Relaxed structures from a DFT study of these cases:
- the reaction Hf(NMe2)4 → Hf(NMe2)3* + NMe2* (Hf(NMe2)4 = tetrakis(dimethylamido)hafnium) at a full inhibitor layer of pyridine (bound by pyridine → pyridine*; 2.5 per nm²) on bare Ru(0001)
- tetrakis(dimethylamido)hafnium adsorbed on a full inhibitor layer of pyridine (bound by pyridine → pyridine*; 2.5 per nm²), less one molecule per cell, on bare Ru(0001)
- the reaction Hf(NMe2)4 → C8H23HfN4* + H* (by C-H scission; Hf(NMe2)4 = tetrakis(dimethylamido)hafnium) at a full inhibitor layer of pyridine (bound by pyridine → pyridine*; 2.5 per nm²), less one molecule per cell, on bare Ru(0001)
- tetrakis(dimethylamido)hafnium adsorbed on a full inhibitor layer of pyridine (bound by pyridine → pyridine*; 2.5 per nm²) on bare Ru(0001)
- the reaction Hf(NMe2)4 → C8H23HfN4* + H* (by C-H scission; Hf(NMe2)4 = tetrakis(dimethylamido)hafnium) at a full inhibitor layer of pyridine (bound by pyridine → pyridine*; 2.5 per nm²) on bare Ru(0001)

They can include metastable forms and reference structures, such as a clean host or a free molecule. Learned potentials proposed many of the starting structures, and made any amorphous part.

A slab (C28H44HfN8Ru100), relaxed in r2SCAN+rVV10 with the first 50 atoms held:
181
Lattice="13.485 0 0 -6.7425 11.6784 0 0 0 30" pbc="T T F"
Ru 0 1.557 6
Ru 2.697 1.557 6
Ru 5.394 1.557 6
Ru 8.091 1.557 6
Ru 10.788 1.557 6
Ru -1.349 3.893 6
Ru 1.348 3.893 6
Ru 4.045 3.893 6
Ru 6.742 3.893 6
Ru 9.439 3.893 6
Ru -2.697 6.229 6
Ru 0 6.229 6
Ru 2.697 6.229 6
Ru 5.394 6.229 6
Ru 8.091 6.229 6
Ru -4.046 8.564 6
Ru -1.349 8.564 6
Ru 1.348 8.564 6
Ru 4.045 8.564 6
Ru 6.742 8.564 6
Ru -5.394 10.9 6
Ru -2.697 10.9 6
Ru 0 10.9 6
Ru 2.697 10.9 6
Ru 5.394 10.9 6
Ru 1.348 0.779 8.126
Ru 4.045 0.779 8.126
Ru 6.742 0.779 8.126
Ru 9.439 0.779 8.126
Ru 12.136 0.779 8.126
Ru 0 3.114 8.126
Ru 2.697 3.114 8.126
Ru 5.394 3.114 8.126
Ru 8.091 3.114 8.126
Ru 10.788 3.114 8.126
Ru -1.349 5.45 8.126
Ru 1.348 5.45 8.126
Ru 4.045 5.45 8.126
Ru 6.742 5.45 8.126
Ru 9.439 5.45 8.126
Ru -2.697 7.786 8.126
Ru 0 7.786 8.126
Ru 2.697 7.786 8.126
Ru 5.394 7.786 8.126
Ru 8.091 7.786 8.126
Ru -4.046 10.121 8.126
Ru -1.349 10.121 8.126
Ru 1.348 10.121 8.126
Ru 4.045 10.121 8.126
Ru 6.742 10.121 8.126
Ru -0.002 1.545 10.242
Ru 2.705 1.55 10.234
Ru 5.388 1.556 10.242
Ru 8.097 1.568 10.241
Ru 10.797 1.562 10.242
Ru -1.358 3.882 10.238
Ru 1.346 3.893 10.249
Ru -2.717 6.23 10.236
Ru 0.009 6.222 10.222
Ru 2.693 6.214 10.239
Ru 5.391 6.232 10.236
Ru 1.348 8.573 10.246
Ru 4.055 8.561 10.234
Ru 6.736 8.561 10.248
Ru 2.686 10.891 10.238
Ru 4.038 3.889 10.261
Ru 6.752 3.878 10.257
Ru 9.443 3.882 10.253
Ru 8.078 6.226 10.262
Ru -4.047 8.567 10.254
Ru -1.361 8.561 10.253
Ru -5.386 10.886 10.262
Ru -2.696 10.905 10.266
Ru 0.002 10.883 10.252
Ru 5.403 10.888 10.263
Ru 6.787 0.717 12.335
Ru 1.365 0.772 12.275
Ru 9.464 0.806 12.268
Ru 12.177 0.764 12.278
Ru 0.003 3.049 12.328
Ru 2.699 3.126 12.276
Ru 5.377 3.168 12.345
Ru 4.018 5.443 12.274
Ru 9.391 5.434 12.275
Ru -1.392 5.458 12.303
Ru 6.713 5.461 12.278
Ru 2.645 7.726 12.309
Ru -2.705 7.757 12.334
Ru -0.004 7.787 12.263
Ru -1.3 10.079 12.286
Ru 4.068 10.166 12.347
Ru 6.755 10.172 12.292
Ru 4.066 0.807 12.38
Ru 8.063 3.109 12.381
Ru 10.8 3.084 12.384
Ru 1.327 5.402 12.357
Ru 5.367 7.778 12.365
Ru 8.077 7.753 12.384
Ru 1.394 10.071 12.363
Ru -4.049 10.157 12.396
C 5.97 0.515 14.414
N 4.708 1.122 14.419
C 7.249 2.668 14.441
C -1.911 3.487 14.442
C 0.592 3.654 14.417
C -1.867 4.94 14.446
N 0.621 5.048 14.355
C -0.64 5.651 14.379
C 9.109 7.335 14.416
C 3.573 7.428 14.385
N -3.035 7.736 14.423
N 4.786 8.103 14.399
C -2.797 9.082 14.43
C 2.161 9.506 14.429
C 4.664 9.495 14.431
C 7.209 1.212 14.476
C 4.747 2.509 14.452
C -0.592 2.872 14.479
C 5.931 3.294 14.502
C 2.29 8.047 14.456
C 8.019 8.236 14.523
C -5.165 9.65 14.465
C -3.81 10.083 14.546
C 3.438 10.207 14.498
H 3.643 6.37 14.639
H 3.807 2.975 14.739
H 1.536 3.198 14.713
H 8.951 6.298 14.713
H -0.649 6.699 14.674
H -1.766 9.347 14.665
H -0.78 11.154 14.732
H -0.501 1.859 14.848
H -2.717 5.49 14.82
H 1.473 7.445 14.841
H 5.561 10.012 14.756
H -5.93 10.356 14.775
H 8.077 0.68 14.855
H 5.854 4.31 14.878
H 7.063 7.907 14.914
H -3.534 11.066 14.906
H 3.463 11.22 14.888
H 10.797 3.012 15.04
H 8.048 3.152 15.003
H 1.34 9.927 15.013
H 1.32 0.757 15.276
H 3.767 4.754 16.101
H 12.419 0.415 16.255
C 1.605 0.867 16.347
H 2.138 5.415 16.256
H 2.518 1.466 16.37
H -4.891 11.535 16.709
C 2.997 5.057 16.831
H -1.085 6.569 16.991
N 0.559 1.468 17.136
H 10.741 4.717 17.078
C 12.891 0.606 17.237
H 3.417 5.905 17.396
H 4.523 3.006 17.628
N 2.633 3.951 17.685
H 6.413 11.301 17.656
N -0.763 4.649 17.822
C -0.565 6.084 17.831
H 0.497 6.334 17.752
H 12.127 1.044 17.887
H 11.184 3.217 17.901
C -2.164 4.303 17.916
Hf 0.741 3.292 18.052
C 3.787 3.386 18.355
H -2.616 4.683 18.845
H -0.948 6.541 18.757
H 3.495 2.551 18.999
H 4.3 4.127 18.985
H 1.54 0.89 19.743
N 0.612 2.754 20.011
C 1.153 1.523 20.546
H -0.379 4.496 20.637
H 0.385 0.946 21.084
C 0.03 3.573 21.054
H 1.973 1.708 21.258
H -0.785 3.047 21.574
H 0.774 3.848 21.818

A slab (C28H44HfN8Ru100), relaxed in r2SCAN+rVV10 with the first 50 atoms held:
181
Lattice="13.485 0 0 -6.7425 11.6784 0 0 0 30" pbc="T T F"
Ru 0 1.557 6
Ru 2.697 1.557 6
Ru 5.394 1.557 6
Ru 8.091 1.557 6
Ru 10.788 1.557 6
Ru -1.349 3.893 6
Ru 1.348 3.893 6
Ru 4.045 3.893 6
Ru 6.742 3.893 6
Ru 9.439 3.893 6
Ru -2.697 6.229 6
Ru 0 6.229 6
Ru 2.697 6.229 6
Ru 5.394 6.229 6
Ru 8.091 6.229 6
Ru -4.046 8.564 6
Ru -1.349 8.564 6
Ru 1.348 8.564 6
Ru 4.045 8.564 6
Ru 6.742 8.564 6
Ru -5.394 10.9 6
Ru -2.697 10.9 6
Ru 0 10.9 6
Ru 2.697 10.9 6
Ru 5.394 10.9 6
Ru 1.348 0.779 8.126
Ru 4.045 0.779 8.126
Ru 6.742 0.779 8.126
Ru 9.439 0.779 8.126
Ru 12.136 0.779 8.126
Ru 0 3.114 8.126
Ru 2.697 3.114 8.126
Ru 5.394 3.114 8.126
Ru 8.091 3.114 8.126
Ru 10.788 3.114 8.126
Ru -1.349 5.45 8.126
Ru 1.348 5.45 8.126
Ru 4.045 5.45 8.126
Ru 6.742 5.45 8.126
Ru 9.439 5.45 8.126
Ru -2.697 7.786 8.126
Ru 0 7.786 8.126
Ru 2.697 7.786 8.126
Ru 5.394 7.786 8.126
Ru 8.091 7.786 8.126
Ru -4.046 10.121 8.126
Ru -1.349 10.121 8.126
Ru 1.348 10.121 8.126
Ru 4.045 10.121 8.126
Ru 6.742 10.121 8.126
Ru -0.005 1.544 10.243
Ru 2.707 1.55 10.236
Ru 5.389 1.556 10.248
Ru 8.102 1.564 10.235
Ru 10.797 1.559 10.241
Ru -1.358 3.88 10.237
Ru 1.343 3.894 10.247
Ru 6.754 3.884 10.248
Ru -2.715 6.229 10.236
Ru 0.013 6.225 10.219
Ru 5.392 6.226 10.24
Ru -1.361 8.559 10.248
Ru 4.049 8.561 10.234
Ru 6.748 8.566 10.242
Ru 2.695 10.887 10.247
Ru 4.033 3.895 10.258
Ru 9.446 3.883 10.254
Ru 2.693 6.227 10.251
Ru 8.082 6.231 10.259
Ru -4.047 8.573 10.253
Ru 1.352 8.568 10.251
Ru -5.389 10.888 10.263
Ru -2.694 10.911 10.263
Ru -0.004 10.888 10.258
Ru 5.394 10.886 10.271
Ru 6.787 0.717 12.333
Ru 1.368 0.779 12.271
Ru 9.472 0.801 12.276
Ru 12.162 0.759 12.289
Ru -0.003 3.046 12.329
Ru 2.693 3.126 12.271
Ru 5.371 3.182 12.337
Ru 4.017 5.449 12.289
Ru 6.741 5.447 12.28
Ru 9.398 5.441 12.274
Ru -1.392 5.461 12.302
Ru -2.699 7.764 12.316
Ru -0.014 7.784 12.262
Ru 5.398 7.76 12.317
Ru -1.304 10.078 12.286
Ru 1.345 10.094 12.306
Ru 6.757 10.171 12.293
Ru 4.067 0.821 12.398
Ru 8.076 3.101 12.365
Ru 10.795 3.094 12.38
Ru 1.316 5.398 12.352
Ru 2.625 7.751 12.379
Ru 8.093 7.769 12.388
Ru 4.041 10.135 12.362
Ru -4.063 10.173 12.419
C 3.816 7.099 14.321
C 6.068 0.596 14.424
N 4.812 1.216 14.403
C 4.865 2.606 14.443
C 7.374 2.74 14.438
C -1.943 3.553 14.43
C 0.56 3.628 14.414
C -1.848 5.006 14.441
N 0.641 5.021 14.358
C -0.595 5.671 14.38
C 9.185 7.421 14.422
N -2.961 7.818 14.404
N 5.014 7.802 14.389
C 2.458 9.132 14.425
C -2.721 9.167 14.407
C 4.908 9.181 14.43
C 7.312 1.284 14.472
C -0.649 2.887 14.483
C 6.059 3.377 14.482
H 3.91 6.026 14.546
C 2.533 7.702 14.519
C 8.099 8.326 14.525
C -5.081 9.745 14.495
C 3.683 9.895 14.508
H -1.68 9.429 14.608
C -3.725 10.166 14.572
H 1.483 3.137 14.708
H 3.937 3.082 14.748
H 9.024 6.388 14.729
H -0.564 6.721 14.675
H 1.526 9.616 14.724
H 5.814 9.687 14.735
H 8.179 0.741 14.841
H -2.675 5.582 14.828
H -5.836 10.457 14.815
H -0.692 11.243 14.762
H -0.596 1.873 14.865
H 5.99 4.397 14.852
H 1.721 7.1 14.908
H 7.158 7.974 14.932
H -3.441 11.15 14.925
H 10.738 3.118 15.02
H 8.166 3.21 15.02
H 3.671 10.883 14.951
H 2.509 1.599 15.748
H 5.854 11.568 15.685
H 10.577 1.291 16.005
H 2.538 4.235 16.218
C 5.895 11.535 16.791
C 2.524 1.586 16.852
H -0.807 4.273 16.879
C 10.78 1.306 17.092
H 3.583 1.607 17.149
H 5.281 10.676 17.107
H 6.929 11.316 17.076
H 2.124 0.615 17.167
C 2.431 3.951 17.277
N 12.179 1.094 17.375
H 10.151 0.518 17.539
H 10.442 2.269 17.482
N 1.777 2.672 17.451
H -2.248 4.946 17.647
H 3.441 3.945 17.716
H 1.857 4.744 17.762
C -1.17 4.777 17.788
H -0.676 5.76 17.817
Hf 0.023 2.268 18.416
N -0.887 3.981 18.967
N 0.528 1.196 20.066
H 12.122 0.292 20.225
H 2.518 1.85 20.174
C -1.316 4.61 20.191
H -2.4 4.798 20.191
H -0.82 5.579 20.344
H 2.27 0.175 20.699
C 13.092 0.293 20.729
C 1.831 1.184 20.699
H 6.728 10.938 20.731
H -1.083 3.971 21.044
H 1.774 1.511 21.748
H 12.927 0.58 21.778

A slab (C20H20N4Ru100), relaxed in r2SCAN+rVV10 with the first 50 atoms held:
144
Lattice="13.485 0 0 -6.7425 11.6784 0 0 0 22.5" pbc="T T F"
Ru 0 1.557 6
Ru 2.697 1.557 6
Ru 5.394 1.557 6
Ru 8.091 1.557 6
Ru 10.788 1.557 6
Ru -1.349 3.893 6
Ru 1.348 3.893 6
Ru 4.045 3.893 6
Ru 6.742 3.893 6
Ru 9.439 3.893 6
Ru -2.697 6.229 6
Ru 0 6.229 6
Ru 2.697 6.229 6
Ru 5.394 6.229 6
Ru 8.091 6.229 6
Ru -4.046 8.564 6
Ru -1.349 8.564 6
Ru 1.348 8.564 6
Ru 4.045 8.564 6
Ru 6.742 8.564 6
Ru -5.394 10.9 6
Ru -2.697 10.9 6
Ru 0 10.9 6
Ru 2.697 10.9 6
Ru 5.394 10.9 6
Ru 1.348 0.779 8.126
Ru 4.045 0.779 8.126
Ru 6.742 0.779 8.126
Ru 9.439 0.779 8.126
Ru 12.136 0.779 8.126
Ru 0 3.114 8.126
Ru 2.697 3.114 8.126
Ru 5.394 3.114 8.126
Ru 8.091 3.114 8.126
Ru 10.788 3.114 8.126
Ru -1.349 5.45 8.126
Ru 1.348 5.45 8.126
Ru 4.045 5.45 8.126
Ru 6.742 5.45 8.126
Ru 9.439 5.45 8.126
Ru -2.697 7.786 8.126
Ru 0 7.786 8.126
Ru 2.697 7.786 8.126
Ru 5.394 7.786 8.126
Ru 8.091 7.786 8.126
Ru -4.046 10.121 8.126
Ru -1.349 10.121 8.126
Ru 1.348 10.121 8.126
Ru 4.045 10.121 8.126
Ru 6.742 10.121 8.126
Ru -0.003 1.546 10.24
Ru 2.706 1.55 10.23
Ru 5.387 1.556 10.243
Ru 8.097 1.568 10.239
Ru 10.797 1.563 10.243
Ru -1.358 3.884 10.24
Ru -2.715 6.23 10.24
Ru 0.009 6.221 10.226
Ru 2.692 6.214 10.237
Ru 5.392 6.232 10.236
Ru 1.349 8.573 10.246
Ru 4.055 8.56 10.235
Ru 6.735 8.561 10.247
Ru 2.686 10.89 10.238
Ru 1.343 3.895 10.251
Ru 4.038 3.89 10.258
Ru 6.753 3.879 10.253
Ru 9.444 3.883 10.252
Ru 8.079 6.227 10.263
Ru -4.047 8.569 10.254
Ru -1.361 8.561 10.254
Ru -5.384 10.885 10.259
Ru -2.696 10.906 10.266
Ru 0.001 10.883 10.251
Ru 5.403 10.889 10.262
Ru 6.786 0.717 12.333
Ru 1.367 0.774 12.265
Ru 9.461 0.803 12.268
Ru 12.178 0.764 12.275
Ru 0.004 3.043 12.337
Ru 2.7 3.125 12.271
Ru 5.376 3.172 12.341
Ru 4.016 5.442 12.271
Ru 9.393 5.436 12.276
Ru -1.39 5.461 12.313
Ru 6.716 5.463 12.278
Ru 2.643 7.721 12.312
Ru -2.707 7.759 12.331
Ru -0.006 7.789 12.264
Ru -1.301 10.08 12.287
Ru 4.069 10.164 12.345
Ru 6.758 10.172 12.29
Ru 4.064 0.814 12.386
Ru 8.065 3.11 12.376
Ru 10.802 3.085 12.382
Ru 1.327 5.399 12.364
Ru 5.365 7.774 12.366
Ru 8.079 7.759 12.387
Ru 1.392 10.072 12.362
Ru -4.05 10.166 12.406
N 0.607 5.011 14.35
C 5.993 0.547 14.413
N 4.734 1.162 14.412
C 4.782 2.55 14.45
C 7.286 2.695 14.438
C 0.575 3.618 14.426
C -0.65 5.623 14.395
C 3.552 7.416 14.395
C 9.101 7.386 14.424
N -3.042 7.787 14.418
N 4.768 8.088 14.396
C -2.808 9.134 14.432
C 2.151 9.501 14.426
C 4.652 9.481 14.428
C 7.236 1.238 14.469
C -0.612 2.84 14.496
C 5.971 3.326 14.495
C -1.929 3.463 14.451
C -1.881 4.917 14.46
C 2.274 8.042 14.461
C 8.011 8.289 14.524
C -5.174 9.705 14.477
C 3.43 10.197 14.498
C -3.818 10.134 14.567
H 3.848 3.025 14.74
H 1.517 3.161 14.719
H 3.614 6.36 14.665
H 8.944 6.353 14.729
H -0.651 6.667 14.701
H -1.773 9.401 14.652
H 5.552 9.993 14.749
H -0.762 11.19 14.738
H 8.099 0.7 14.849
H -2.73 5.468 14.838
H 1.454 7.445 14.844
H -5.937 10.413 14.787
H -0.525 1.823 14.867
H 5.898 4.345 14.866
H 7.056 7.956 14.916
H -3.546 11.118 14.929
H 3.459 11.21 14.887
H 10.772 2.992 15.043
H 8.082 3.171 15.011
H 1.327 9.928 15.001

A slab (C20H20N4Ru100), relaxed in r2SCAN+rVV10 with the first 50 atoms held:
144
Lattice="13.485 0 0 -6.7425 11.6784 0 0 0 22.5" pbc="T T F"
Ru 0 1.557 6
Ru 2.697 1.557 6
Ru 5.394 1.557 6
Ru 8.091 1.557 6
Ru 10.788 1.557 6
Ru -1.349 3.893 6
Ru 1.348 3.893 6
Ru 4.045 3.893 6
Ru 6.742 3.893 6
Ru 9.439 3.893 6
Ru -2.697 6.229 6
Ru 0 6.229 6
Ru 2.697 6.229 6
Ru 5.394 6.229 6
Ru 8.091 6.229 6
Ru -4.046 8.564 6
Ru -1.349 8.564 6
Ru 1.348 8.564 6
Ru 4.045 8.564 6
Ru 6.742 8.564 6
Ru -5.394 10.9 6
Ru -2.697 10.9 6
Ru 0 10.9 6
Ru 2.697 10.9 6
Ru 5.394 10.9 6
Ru 1.348 0.779 8.126
Ru 4.045 0.779 8.126
Ru 6.742 0.779 8.126
Ru 9.439 0.779 8.126
Ru 12.136 0.779 8.126
Ru 0 3.114 8.126
Ru 2.697 3.114 8.126
Ru 5.394 3.114 8.126
Ru 8.091 3.114 8.126
Ru 10.788 3.114 8.126
Ru -1.349 5.45 8.126
Ru 1.348 5.45 8.126
Ru 4.045 5.45 8.126
Ru 6.742 5.45 8.126
Ru 9.439 5.45 8.126
Ru -2.697 7.786 8.126
Ru 0 7.786 8.126
Ru 2.697 7.786 8.126
Ru 5.394 7.786 8.126
Ru 8.091 7.786 8.126
Ru -4.046 10.121 8.126
Ru -1.349 10.121 8.126
Ru 1.348 10.121 8.126
Ru 4.045 10.121 8.126
Ru 6.742 10.121 8.126
Ru 2.706 1.559 10.243
Ru 5.396 1.563 10.247
Ru 8.095 1.562 10.245
Ru 10.79 1.551 10.247
Ru 0.001 6.219 10.231
Ru 5.393 6.232 10.227
Ru -4.042 8.558 10.237
Ru -1.35 8.561 10.245
Ru 4.045 8.56 10.244
Ru 2.689 10.902 10.225
Ru 0.005 1.555 10.261
Ru -1.346 3.889 10.25
Ru 1.349 3.89 10.258
Ru 4.051 3.888 10.269
Ru 6.745 3.883 10.252
Ru 9.443 3.897 10.258
Ru -2.693 6.216 10.25
Ru 2.707 6.231 10.263
Ru 8.1 6.232 10.254
Ru 1.36 8.567 10.25
Ru 6.739 8.568 10.252
Ru -5.391 10.892 10.256
Ru -2.694 10.901 10.251
Ru 0.005 10.895 10.266
Ru 5.397 10.897 10.255
Ru 1.324 0.792 12.292
Ru 4.045 0.768 12.338
Ru 9.473 0.805 12.282
Ru 12.155 0.799 12.294
Ru 0.018 3.075 12.291
Ru 2.653 3.141 12.31
Ru 8.115 3.141 12.314
Ru 10.769 3.082 12.284
Ru 1.36 5.41 12.278
Ru 4.043 5.441 12.294
Ru 9.429 5.412 12.304
Ru 6.744 5.462 12.269
Ru -2.664 7.762 12.311
Ru -0.007 7.775 12.257
Ru 5.391 7.792 12.347
Ru -4.037 10.134 12.337
Ru -1.306 10.094 12.282
Ru 1.36 10.088 12.303
Ru 6.744 10.169 12.294
Ru 6.772 0.745 12.366
Ru 5.421 3.172 12.396
Ru -1.312 5.408 12.381
Ru 2.627 7.758 12.398
Ru 8.054 7.766 12.373
Ru 4.056 10.157 12.385
C -4.05 7.108 14.334
C 5.772 0.416 14.42
N 4.443 0.861 14.419
C 4.263 2.224 14.41
C 6.67 2.701 14.421
C 4.015 7.268 14.424
N -2.884 7.846 14.387
N 5.048 8.167 14.427
C 2.262 8.988 14.432
C 8.042 9.105 14.429
C -3.007 9.223 14.398
C 4.67 9.527 14.435
C 6.9 1.276 14.494
C 5.323 3.177 14.543
N -1.173 5.34 14.535
C 2.634 7.606 14.547
C 8.138 7.682 14.515
C -4.248 9.91 14.488
C 3.322 9.974 14.491
H 3.243 2.551 14.63
H 9.571 6.039 14.55
H 4.301 6.234 14.636
H -0.382 7.245 14.629
H -1.969 3.435 14.679
H 7.48 3.368 14.718
H 7.113 9.559 14.744
H -2.098 9.737 14.687
H 1.266 9.279 14.764
H 5.422 10.206 14.821
H -0.838 11.072 14.757
H 7.83 0.916 14.919
H 1.95 6.865 14.943
H 7.316 7.103 14.916
H -4.271 10.908 14.909
H 3.109 10.952 14.907
H 5.112 4.151 14.966
C -1.538 4.256 15.248
C -0.639 6.368 15.219
C -1.361 4.155 16.616
C -0.415 6.339 16.584
H -1.67 3.249 17.119
H 0.033 7.2 17.064
C -0.779 5.21 17.305
H -0.615 5.156 18.374

A slab (C28H44HfN8Ru100), relaxed in r2SCAN+rVV10 with the first 50 atoms held:
181
Lattice="13.485 0 0 -6.7425 11.6784 0 0 0 30" pbc="T T F"
Ru 0 1.557 6
Ru 2.697 1.557 6
Ru 5.394 1.557 6
Ru 8.091 1.557 6
Ru 10.788 1.557 6
Ru -1.349 3.893 6
Ru 1.348 3.893 6
Ru 4.045 3.893 6
Ru 6.742 3.893 6
Ru 9.439 3.893 6
Ru -2.697 6.229 6
Ru 0 6.229 6
Ru 2.697 6.229 6
Ru 5.394 6.229 6
Ru 8.091 6.229 6
Ru -4.046 8.564 6
Ru -1.349 8.564 6
Ru 1.348 8.564 6
Ru 4.045 8.564 6
Ru 6.742 8.564 6
Ru -5.394 10.9 6
Ru -2.697 10.9 6
Ru 0 10.9 6
Ru 2.697 10.9 6
Ru 5.394 10.9 6
Ru 1.348 0.779 8.126
Ru 4.045 0.779 8.126
Ru 6.742 0.779 8.126
Ru 9.439 0.779 8.126
Ru 12.136 0.779 8.126
Ru 0 3.114 8.126
Ru 2.697 3.114 8.126
Ru 5.394 3.114 8.126
Ru 8.091 3.114 8.126
Ru 10.788 3.114 8.126
Ru -1.349 5.45 8.126
Ru 1.348 5.45 8.126
Ru 4.045 5.45 8.126
Ru 6.742 5.45 8.126
Ru 9.439 5.45 8.126
Ru -2.697 7.786 8.126
Ru 0 7.786 8.126
Ru 2.697 7.786 8.126
Ru 5.394 7.786 8.126
Ru 8.091 7.786 8.126
Ru -4.046 10.121 8.126
Ru -1.349 10.121 8.126
Ru 1.348 10.121 8.126
Ru 4.045 10.121 8.126
Ru 6.742 10.121 8.126
Ru -0.008 1.558 10.245
Ru 8.087 1.553 10.229
Ru 4.038 3.894 10.228
Ru 6.748 3.895 10.223
Ru 9.445 3.893 10.245
Ru -2.694 6.214 10.25
Ru -0.007 6.22 10.229
Ru 5.391 6.23 10.238
Ru -4.04 8.562 10.24
Ru -1.358 8.56 10.244
Ru 1.358 8.567 10.246
Ru 4.046 8.557 10.241
Ru 6.743 8.565 10.25
Ru 2.688 10.892 10.241
Ru 10.788 1.549 10.256
Ru 2.711 1.56 10.273
Ru 5.395 1.565 10.255
Ru -1.346 3.889 10.266
Ru 1.355 3.884 10.253
Ru 2.704 6.231 10.251
Ru 8.1 6.228 10.256
Ru -5.394 10.876 10.256
Ru -2.696 10.915 10.276
Ru -0.005 10.887 10.266
Ru 5.4 10.893 10.25
Ru 1.326 0.754 12.263
Ru 9.45 0.782 12.3
Ru 12.131 0.779 12.302
Ru 0.031 3.113 12.321
Ru 2.641 3.113 12.346
Ru 8.074 3.108 12.318
Ru 10.769 3.092 12.301
Ru 5.345 3.171 12.325
Ru 6.756 5.436 12.281
Ru 9.428 5.408 12.288
Ru 1.337 5.466 12.251
Ru 4.019 5.455 12.284
Ru -2.664 7.748 12.313
Ru -0.004 7.77 12.255
Ru 5.402 7.764 12.327
Ru 8.08 7.757 12.349
Ru -1.321 10.09 12.297
Ru 1.336 10.08 12.297
Ru 6.732 10.147 12.288
Ru 6.744 0.712 12.368
Ru 4.078 0.837 12.388
Ru -1.336 5.414 12.385
Ru 2.619 7.765 12.423
Ru -4.043 10.146 12.368
Ru 4.059 10.122 12.379
H 10.799 1.547 13.408
H 1.265 0.443 14.115
H 0.5 3.366 14.223
C 1.637 3.17 14.319
C -2.76 9.203 14.344
C 7.362 1.276 14.423
C 7.573 2.725 14.386
C 5.055 2.857 14.425
C 6.338 3.494 14.372
C 3.983 7.129 14.379
C -4.063 7.233 14.368
N -2.815 7.827 14.385
N 5.077 7.964 14.411
C 2.365 8.965 14.447
C 4.796 9.336 14.442
C -5.185 9.401 14.449
C 6.053 0.708 14.504
C 8.204 7.964 14.497
C 3.489 9.881 14.507
C -3.908 10.04 14.503
N -1.288 5.357 14.551
H 4.208 6.072 14.58
H 9.433 6.167 14.62
C 2.633 7.562 14.563
H -1.773 9.608 14.592
N 4.864 1.462 14.668
H 11.15 3.578 14.686
H 2.049 4.128 14.668
H 6.383 4.542 14.679
H -0.262 7.142 14.653
H 8.183 0.661 14.785
H 4.225 3.474 14.768
H 1.388 9.329 14.767
H 5.61 9.953 14.799
H 7.445 9.982 14.773
H -0.075 1.386 14.852
H 7.316 7.505 14.914
H 3.35 10.862 14.946
H -3.789 11.028 14.93
H -0.765 11.383 14.908
C 0.965 1.075 15.044
H 8.397 3.121 14.977
H 1.907 6.868 14.969
N 1.852 2.145 15.246
C -0.696 6.342 15.249
C -1.859 4.367 15.265
H 1.011 0.337 15.844
Hf 3.651 1.799 16.598
H 6.778 2.378 16.602
C -1.856 4.328 16.648
C -0.626 6.364 16.631
H 2.156 5.411 16.829
H 1.305 3.868 17.012
H 4.522 5.521 17.1
H -0.117 7.185 17.121
H 11.142 3.502 17.152
N 3.389 3.74 17.231
H -4.643 10.075 17.312
H -2.923 10.506 17.314
H 7.399 0.948 17.432
C 2.145 4.456 17.383
C -1.223 5.343 17.355
C 6.701 1.799 17.519
H 5.453 4.067 17.504
N 2.522 0.45 17.626
C 4.498 4.569 17.659
N 5.344 1.376 17.77
C -3.889 10.729 17.778
H 0.451 0.186 18.007
H 1.055 1.841 18.19
C 1.312 0.79 18.339
H 7.081 2.433 18.339
H 1.948 4.714 18.438
H -1.192 5.335 18.437
H 4.429 4.829 18.727
H -3.82 10.442 18.838
C 5.29 0.79 19.096
H -0.829 11.562 19.17
H 4.27 0.528 19.37
H 1.422 0.619 19.421
H 5.671 1.493 19.853
